Relaxed structures: Fm-3m BaF2(110) on R-3m RbSmSe2(10-14)

3 cells of BaF2(110) on 2 of RbSmSe2(10-14), with [1-10] along [1-210]; the film is strained by +1.1% and −1.5% in the plane and +0.2% along its normal. The learned potential PET-MAD placed the film on the substrate, for up to three pairs of terminations. DFT then relaxed up to 6 Å on each side of the interface, with the rest of the substrate held and the rest of the film rigid, and the same atoms of each slab alone.

The interface (27 Ba, 54 F, 12 Rb, 24 Se and 12 Sm atoms), relaxed in r2SCAN+rVV10:
129
Lattice="4.289 0 0 0 18.6629 0 0 0 50.4" pbc="T T F"
Se 0.001 2.338 7.144
Se 0.001 11.67 7.144
Rb 2.149 8.867 7.17
Rb 2.149 18.198 7.17
Sm 2.143 4.131 7.612
Se 4.288 6.13 7.588
Sm 2.143 13.463 7.612
Se 4.288 15.461 7.588
Rb 4.288 1.467 10.431
Se 2.143 4.208 10.358
Rb 4.288 10.798 10.431
Se 2.143 13.539 10.358
Sm 4.287 6.205 10.457
Sm 4.287 15.536 10.457
Se 2.142 8.131 10.669
Se 2.142 17.462 10.669
Se 0 6.077 13.351
Se 0 15.408 13.351
Rb 2.144 3.417 13.556
Sm 2.144 8.083 13.556
Rb 2.144 12.749 13.556
Sm 2.144 17.415 13.556
Se 0 0.758 13.761
Se 0 10.089 13.761
Se 2.144 8.048 16.5
Se 2.144 17.38 16.5
Sm 0 0.723 16.704
Rb 0 5.389 16.704
Sm 0 10.055 16.704
Rb 0 14.72 16.704
Se 2.144 2.729 16.909
Se 2.144 12.061 16.909
Se 0 0.63 19.621
Se 0 10.003 19.666
Sm 2.145 2.637 19.835
Rb 2.144 7.334 19.778
Rb 2.144 16.641 19.84
Sm 2.144 11.993 19.853
Se 0 4.609 19.977
Se 0 14.001 20.069
Se 2.145 2.572 22.797
Se 2.145 12.02 22.774
Rb 0 0.031 22.882
Sm 0 4.568 22.881
Se 2.145 6.543 22.938
Sm 0 14.113 23.005
Se 2.145 16.026 23.249
Rb 0 9.23 23.32
F 0.001 4.555 25.242
F 0 13.57 25.305
F 0.001 1.052 25.85
F 0.001 10.573 25.923
Ba 2.145 12.031 25.93
Ba 2.145 18.209 25.932
Ba 2.145 6.016 26.01
F 0.001 7.458 26.034
F 0.001 16.856 26.113
Ba 0.001 2.673 27.88
F 2.145 4.263 27.945
F 2.145 1.157 28.03
F 2.145 13.619 27.971
Ba 0 15.202 27.988
Ba 0.001 9.006 28.083
F 2.145 10.562 28.09
F 2.145 16.721 28.105
F 2.145 7.461 28.17
F 0.001 4.239 30.142
F 0.001 1.22 30.152
Ba 2.145 5.815 30.226
F 0.001 7.385 30.245
Ba 2.145 12.094 30.242
F 0.001 13.651 30.193
F 0 16.71 30.2
Ba 2.145 18.298 30.217
F 0 10.546 30.258
F 2.146 1.172 32.395
Ba 0.001 2.736 32.395
F 2.144 4.3 32.394
F 2.146 7.393 32.395
Ba 0.001 8.957 32.395
F 2.144 10.521 32.394
F 2.146 13.614 32.395
Ba 0.001 15.178 32.395
F 2.144 16.742 32.394
F 0 1.189 34.574
F 0.002 4.283 34.575
Ba 2.145 5.847 34.574
F 0 7.41 34.574
F 0.002 10.504 34.575
Ba 2.145 12.068 34.574
F 0 13.631 34.574
F 0.002 16.725 34.575
Ba 2.145 18.289 34.574
F 2.146 1.172 36.754
Ba 0.001 2.736 36.754
F 2.144 4.3 36.753
F 2.146 7.393 36.754
Ba 0.001 8.957 36.754
F 2.144 10.521 36.753
F 2.146 13.614 36.754
Ba 0.001 15.178 36.754
F 2.144 16.742 36.753
Ba 2.143 5.847 38.921
Ba 2.143 12.068 38.921
Ba 2.143 18.288 38.921
F 0 1.198 38.954
F 0.001 4.273 38.954
F 0 7.42 38.954
F 0.001 10.494 38.954
F 0 13.64 38.954
F 0.001 16.715 38.954
F 2.146 1.159 41.115
F 2.144 4.314 41.116
F 2.146 7.38 41.115
F 2.144 10.535 41.116
F 2.146 13.601 41.115
F 2.144 16.756 41.116
Ba 4.287 2.737 41.2
Ba 4.287 8.958 41.2
Ba 4.287 15.179 41.2
Ba 2.145 5.845 43.178
Ba 2.145 12.066 43.178
Ba 2.145 18.287 43.178
F 0.001 1.074 43.264
F 0.003 4.395 43.274
F 0.001 7.295 43.264
F 0.003 10.616 43.274
F 0.001 13.516 43.264
F 0.003 16.837 43.274

The strained slab of Fm-3m BaF2(110) alone (27 Ba and 54 F atoms), relaxed in r2SCAN+rVV10:
81
Lattice="4.289 0 0 0 18.6629 0 0 0 30.72" pbc="T T F"
F 0.002 1.082 6.682
F 0.002 4.384 6.68
F 0.002 7.303 6.684
F 0.002 10.605 6.681
F 0.002 13.524 6.683
F 0.002 16.826 6.68
Ba 2.145 5.844 6.758
Ba 2.146 12.065 6.758
Ba 2.146 18.285 6.757
Ba 0.001 2.733 8.743
Ba 0.001 8.954 8.746
Ba 0.001 15.175 8.744
F 2.146 1.154 8.822
F 2.146 4.313 8.821
F 2.146 7.375 8.823
F 2.146 10.534 8.822
F 2.146 13.597 8.822
F 2.146 16.755 8.821
F 0.002 1.195 10.986
F 0.002 4.271 10.986
Ba 2.146 5.843 11.018
F 0.002 7.416 10.986
F 0.002 10.492 10.986
Ba 2.146 12.065 11.018
F 0.002 13.637 10.986
F 0.002 16.713 10.986
Ba 2.146 18.286 11.018
F 2.148 1.169 13.183
Ba 0.002 2.733 13.183
F 2.145 4.296 13.182
F 2.148 7.39 13.183
Ba 0.002 8.954 13.183
F 2.145 10.517 13.182
F 2.148 13.611 13.183
Ba 0.002 15.175 13.183
F 2.145 16.738 13.182
F 0.001 1.186 15.362
F 0.003 4.279 15.363
Ba 2.146 5.843 15.362
F 0.001 7.407 15.362
F 0.003 10.5 15.363
Ba 2.146 12.064 15.362
F 0.001 13.628 15.362
F 0.003 16.721 15.363
Ba 2.146 18.285 15.362
F 2.148 1.169 17.542
Ba 0.002 2.733 17.542
F 2.145 4.296 17.542
F 2.148 7.39 17.542
Ba 0.002 8.954 17.542
F 2.145 10.517 17.542
F 2.148 13.611 17.542
Ba 0.002 15.175 17.542
F 2.145 16.738 17.542
F 0.002 1.195 19.742
F 0.002 4.27 19.742
Ba 2.145 5.843 19.709
F 0.002 7.416 19.742
F 0.002 10.491 19.742
Ba 2.145 12.064 19.709
F 0.002 13.637 19.742
F 0.002 16.712 19.742
Ba 2.145 18.285 19.709
F 2.147 1.156 21.903
F 2.145 4.311 21.904
F 2.147 7.377 21.903
F 2.145 10.532 21.904
F 2.147 13.598 21.903
F 2.145 16.753 21.904
Ba 4.288 2.733 21.988
Ba 4.288 8.954 21.988
Ba 4.288 15.175 21.988
Ba 2.146 5.842 23.966
Ba 2.146 12.063 23.966
Ba 2.146 18.284 23.966
F 0.002 1.071 24.052
F 0.004 4.392 24.062
F 0.002 7.291 24.052
F 0.004 10.613 24.062
F 0.002 13.512 24.052
F 0.004 16.834 24.062
